Relaxed crystal structures

Er2NiGa3 (Cm), relaxed in r2SCAN:
{"group": "Cm", "cell": {"a": 10.072, "b": 4.28, "c": 6.989, "beta": 132.72}, "sites": [["Er", "2a", 0, 0, 0], ["Er", "2a", 0.0832, 0, 0.5855], ["Ni", "2a", 0.3702, 0, 0.5716], ["Ga", "2a", 0.3746, 0, 0.1961], ["Ga", "2a", 0.6869, 0, 0.9724], ["Ga", "2a", 0.7145, 0, 0.4159]]}

ErZn2Ga2 (I4/mmm), relaxed in r2SCAN:
{"group": "I4/mmm", "cell": {"a": 4.047, "c": 10.757}, "sites": [["Er", "2a", 0, 0, 0], ["Zn", "4d", 0, 0.5, 0.25], ["Ga", "4e", 0, 0, 0.3882]]}

ErCd2Ga2 (I4/mmm), relaxed in r2SCAN:
{"group": "I4/mmm", "cell": {"a": 4.241, "c": 11.488}, "sites": [["Er", "2a", 0, 0, 0], ["Cd", "4d", 0, 0.5, 0.25], ["Ga", "4e", 0, 0, 0.397]]}

ErCd2Ga (Cmcm), relaxed in r2SCAN:
{"group": "Cmcm", "cell": {"a": 5.95, "b": 12.792, "c": 4.534}, "sites": [["Er", "4c", 0, 0.3007, 0.25], ["Ga", "4c", 0, 0.8539, 0.25], ["Cd", "8g", 0.2541, 0.0704, 0.25]]}

ErCd2In (Cmcm), relaxed in r2SCAN:
{"group": "Cmcm", "cell": {"a": 6.395, "b": 11.721, "c": 4.924}, "sites": [["Er", "4c", 0, 0.3252, 0.25], ["In", "4c", 0, 0.8398, 0.25], ["Cd", "8g", 0.2534, 0.0768, 0.25]]}

ErGa2 (Imma), relaxed in r2SCAN:
{"group": "Imma", "cell": {"a": 4.181, "b": 6.891, "c": 8.115}, "sites": [["Er", "4e", 0, 0.25, 0.5608], ["Ga", "8h", 0, 0.052, 0.1609]]}

ErGa4 (Cmmm), relaxed in r2SCAN:
{"group": "Cmmm", "cell": {"a": 4.164, "b": 21.544, "c": 4.13}, "sites": [["Er", "4i", 0, 0.1011, 0], ["Ga", "2b", 0.5, 0, 0], ["Ga", "2d", 0, 0, 0.5], ["Ga", "4j", 0, 0.41, 0.5], ["Ga", "4i", 0, 0.2953, 0], ["Ga", "4j", 0, 0.2052, 0.5]]}

ErGa4 (Imma), relaxed in r2SCAN:
{"group": "Imma", "cell": {"a": 4.321, "b": 6.212, "c": 13.585}, "sites": [["Er", "4e", 0, 0.25, 0.113], ["Ga", "4e", 0, 0.25, 0.8942], ["Ga", "4b", 0, 0, 0.5], ["Ga", "8h", 0, 0.9636, 0.3024]]}

ErMgGa3 (Imma), relaxed in r2SCAN:
{"group": "Imma", "cell": {"a": 4.231, "b": 6.485, "c": 13.73}, "sites": [["Er", "4e", 0, 0.25, 0.1258], ["Mg", "4e", 0, 0.25, 0.8986], ["Ga", "4b", 0, 0, 0.5], ["Ga", "8h", 0, 0.9596, 0.3034]]}

Er2MgCdGa6 (Imm2), relaxed in r2SCAN:
{"group": "Imm2", "cell": {"a": 4.26, "b": 6.51, "c": 13.78}, "sites": [["Er", "2a", 0, 0, 0.126], ["Er", "2b", 0, 0.5, 0.8727], ["Mg", "2a", 0, 0, 0.8953], ["Cd", "2b", 0, 0.5, 0.0927], ["Ga", "4d", 0, 0.2654, 0.4988], ["Ga", "4d", 0, 0.2879, 0.3043], ["Ga", "4d", 0, 0.2067, 0.697]]}

ErMgGa3 (I-4m2), relaxed in r2SCAN:
{"group": "I-4m2", "cell": {"a": 4.117, "c": 11.396}, "sites": [["Er", "2a", 0, 0, 0], ["Mg", "2c", 0, 0.5, 0.25], ["Ga", "2d", 0, 0.5, 0.75], ["Ga", "4e", 0, 0, 0.3947]]}

ErMgGa3 (Cmcm), relaxed in r2SCAN:
{"group": "Cmcm", "cell": {"a": 4.077, "b": 23.974, "c": 4.118}, "sites": [["Er", "4c", 0, 0.0759, 0.25], ["Mg", "4c", 0, 0.7942, 0.25], ["Ga", "4c", 0, 0.3748, 0.25], ["Ga", "4c", 0, 0.4749, 0.25], ["Ga", "4c", 0, 0.6814, 0.25]]}
